Relaxed crystal structures

Li4NH (I41/a), relaxed in r2SCAN:
{"group": "I4_1/a", "origin": 1, "cell": {"a": 4.833, "c": 9.851}, "sites": [["N", "4a", 0, 0, 0], ["H", "4b", 0, 0, 0.5], ["Li", "16f", 0.2059, 0.1909, 0.1578]]}

LiBeN (P21/c), relaxed in r2SCAN:
{"group": "P2_1/c", "cell": {"a": 3.744, "b": 4.523, "c": 5.861, "beta": 94.6}, "sites": [["Li", "4e", 0.3098, 0.573, 0.117], ["Be", "4e", 0.098, 0.1048, 0.1417], ["N", "4e", 0.8363, 0.7941, 0.1232]]}

Li7N2H (R-3m), relaxed in r2SCAN:
{"group": "R-3m", "cell": {"a": 3.541, "c": 29.402}, "sites": [["Li", "3a", 0, 0, 0], ["N", "6c", 0, 0, 0.0657], ["Li", "6c", 0, 0, 0.1303], ["Li", "6c", 0, 0, 0.4075], ["Li", "6c", 0, 0, 0.2759], ["H", "3b", 0, 0, 0.5]]}

Li2NH (Pnma), relaxed in r2SCAN:
{"group": "Pnma", "cell": {"a": 7.655, "b": 3.58, "c": 4.85}, "sites": [["N", "4c", 0.1466, 0.25, 0.2185], ["H", "4c", 0.077, 0.25, 0.4003], ["Li", "4c", 0.3016, 0.25, -0.0844], ["Li", "4c", 0.397, 0.25, 0.4633]]}

Li5N2H (Imm2), relaxed in r2SCAN:
{"group": "Imm2", "cell": {"a": 3.589, "b": 6.275, "c": 7.678}, "sites": [["Li", "2a", 0, 0, 0], ["N", "2a", 0, 0, 0.754], ["N", "2a", 0, 0, 0.2418], ["H", "2a", 0, 0, 0.3765], ["Li", "4d", 0, 0.3434, 0.2288], ["Li", "4d", 0, 0.3237, 0.7548]]}

Li4NH (P3m1), relaxed in r2SCAN:
{"group": "P3m1", "cell": {"a": 3.506, "c": 12.412}, "sites": [["Li", "1a", 0, 0, 0], ["N", "1a", 0, 0, 0.1529], ["N", "1a", 0, 0, 0.8413], ["Li", "1a", 0, 0, 0.3085], ["Li", "1a", 0, 0, 0.6904], ["H", "1b", "1/3", "2/3", 0.3696], ["Li", "1b", "1/3", "2/3", 0.5113], ["H", "1c", "2/3", "1/3", 0.5894], ["Li", "1b", "1/3", "2/3", 0.1792], ["Li", "1c", "2/3", "1/3", 0.1346], ["Li", "1c", "2/3", "1/3", 0.8256], ["Li", "1b", "1/3", "2/3", 0.8635]]}

Li4NH (R-3m), relaxed in r2SCAN:
{"group": "R-3m", "cell": {"a": 3.486, "c": 35.998}, "sites": [["Li", "3a", 0, 0, 0], ["N", "6c", 0, 0, 0.0538], ["Li", "6c", 0, 0, 0.1066], ["H", "6c", 0, 0, 0.1978], ["Li", "6c", 0, 0, 0.2722], ["Li", "6c", 0, 0, 0.38], ["Li", "3b", 0, 0, 0.5]]}

Li2BeC (P3m1), relaxed in r2SCAN:
{"group": "P3m1", "cell": {"a": 3.358, "c": 4.214}, "sites": [["C", "1a", 0, 0, 0], ["Li", "1a", 0, 0, 0.5185], ["Li", "1b", "1/3", "2/3", 0.1186], ["Be", "1c", "2/3", "1/3", 0.9628]]}

Li7N2H (P-6m2), relaxed in r2SCAN:
{"group": "P-6m2", "cell": {"a": 3.532, "c": 10.229}, "sites": [["Li", "1a", 0, 0, 0], ["N", "2g", 0, 0, 0.1896], ["Li", "2g", 0, 0, 0.376], ["Li", "2h", "1/3", "2/3", 0.2077], ["Li", "2i", "2/3", "1/3", 0.1715], ["H", "1d", "1/3", "2/3", 0.5]]}
